Relaxed crystal structures

Ca2LuSnN (P4/mmm), relaxed in r2SCAN+rVV10:
{"group": "P4/mmm", "cell": {"a": 4.805, "c": 4.683}, "sites": [["Sn", "1a", 0, 0, 0], ["N", "1d", 0.5, 0.5, 0.5], ["Lu", "1c", 0.5, 0.5, 0], ["Ca", "2e", 0, 0.5, 0.5]]}

LiGaAlSnSb (R3m), relaxed in r2SCAN+rVV10:
{"group": "R3m", "cell": {"a": 4.435, "c": 21.566}, "sites": [["Sn", "3a", 0, 0, 0], ["Sb", "3a", 0, 0, 0.5075], ["Al", "3a", 0, 0, 0.1291], ["Ga", "3a", 0, 0, 0.6318], ["Li", "3a", 0, 0, 0.3782]]}

LiGa2SnSb (R3m), relaxed in r2SCAN+rVV10:
{"group": "R3m", "cell": {"a": 4.418, "c": 21.517}, "sites": [["Sn", "3a", 0, 0, 0], ["Sb", "3a", 0, 0, 0.5085], ["Ga", "3a", 0, 0, 0.1285], ["Ga", "3a", 0, 0, 0.6325], ["Li", "3a", 0, 0, 0.3806]]}

LiAlSn3 (P-4m2), relaxed in r2SCAN+rVV10:
{"group": "P-4m2", "cell": {"a": 4.571, "c": 6.499}, "sites": [["Al", "1a", 0, 0, 0], ["Li", "1b", 0.5, 0.5, 0], ["Sn", "1c", 0.5, 0.5, 0.5], ["Sn", "2g", 0, 0.5, 0.2411]]}

Li5Ga7Al3Sn5Sb5 (Pmm2), relaxed in r2SCAN+rVV10:
{"group": "Pmm2", "cell": {"a": 4.424, "b": 22.071, "c": 6.244}, "sites": [["Sn", "1a", 0, 0, 0], ["Ga", "1c", 0.5, 0, 0.2529], ["Li", "1c", 0.5, 0, 0.7466], ["Sn", "2h", 0.5, 0.1021, 0.5038], ["Ga", "2g", 0, 0.1046, 0.7596], ["Li", "2g", 0, 0.1027, 0.2445], ["Sn", "2g", 0, 0.2082, 0.0111], ["Ga", "2h", 0.5, 0.2028, 0.2508], ["Li", "2h", 0.5, 0.2039, 0.7507], ["Sb", "2h", 0.5, 0.3056, 0.4893], ["Ga", "2g", 0, 0.3034, 0.7425], ["Sb", "2g", 0, 0.4019, -0.0101], ["Al", "2h", 0.5, 0.403, 0.2341], ["Sb", "1d", 0.5, 0.5, 0.4921], ["Al", "1b", 0, 0.5, 0.7383]]}

LiGaSn (F-43m), relaxed in r2SCAN+rVV10:
{"group": "F-43m", "cell": {"a": 6.359}, "sites": [["Ga", "4a", 0, 0, 0], ["Li", "4b", 0.5, 0.5, 0.5], ["Sn", "4c", 0.25, 0.25, 0.25]]}

LiGa2SnSb (P-4m2), relaxed in r2SCAN:
{"group": "P-4m2", "cell": {"a": 4.415, "c": 6.237}, "sites": [["Sn", "1a", 0, 0, 0], ["Li", "1b", 0.5, 0.5, 0], ["Sb", "1c", 0.5, 0.5, 0.5], ["Ga", "2g", 0, 0.5, 0.253]]}

LiGaAlSnSb (R3m), relaxed in r2SCAN+rVV10:
{"group": "R3m", "cell": {"a": 4.395, "c": 21.85}, "sites": [["Sn", "3a", 0, 0, 0], ["Sb", "3a", 0, 0, 0.5023], ["Al", "3a", 0, 0, 0.1217], ["Ga", "3a", 0, 0, 0.6309], ["Li", "3a", 0, 0, 0.2546]]}

Sc4PtAu3Sn3Sb (R3m), relaxed in r2SCAN+rVV10:
{"group": "R3m", "cell": {"a": 9.075, "c": 11.114}, "sites": [["Sb", "3a", 0, 0, 0.003], ["Sn", "9b", 0.4977, 0.5023, -0.0008], ["Pt", "3a", 0, 0, 0.2491], ["Au", "9b", 0.4989, 0.5011, 0.2498], ["Sc", "3a", 0, 0, 0.4962], ["Sc", "9b", 0.502, 0.498, 0.5013]]}

Sc25Pt4Au21Sn21Sb4 (R3m), relaxed in r2SCAN+rVV10:
{"group": "R3m", "cell": {"a": 22.718, "c": 11.128}, "sites": [["Sb", "3a", 0, 0, 0.0029], ["Sb", "9b", 0.2, 0.8, 0.0042], ["Sn", "9b", 0.3989, 0.6011, 0.0004], ["Sn", "9b", 0.5993, 0.4007, -0.0028], ["Sn", "9b", 0.8004, 0.1996, -0.0009], ["Sn", "18c", 0.2002, 0.0004, 0.0009], ["Sn", "18c", 0.4016, 0.0009, -0.001], ["Pt", "3a", 0, 0, 0.249], ["Pt", "9b", 0.1998, 0.8002, 0.2502], ["Au", "9b", 0.4001, 0.5999, 0.2504], ["Au", "9b", 0.5998, 0.4002, 0.2485], ["Au", "9b", 0.7996, 0.2004, 0.2502], ["Au", "18c", 0.1995, -0.0007, 0.2508], ["Au", "18c", 0.4, 0.0002, 0.2496], ["Sc", "3a", 0, 0, 0.4964], ["Sc", "9b", 0.2003, 0.7997, 0.4943], ["Sc", "9b", 0.4004, 0.5996, 0.4984], ["Sc", "9b", 0.601, 0.399, 0.5019], ["Sc", "9b", 0.8003, 0.1997, 0.5037], ["Sc", "18c", 0.2007, 0.0011, 0.5024], ["Sc", "18c", 0.3992, -0.0003, 0.4995]]}
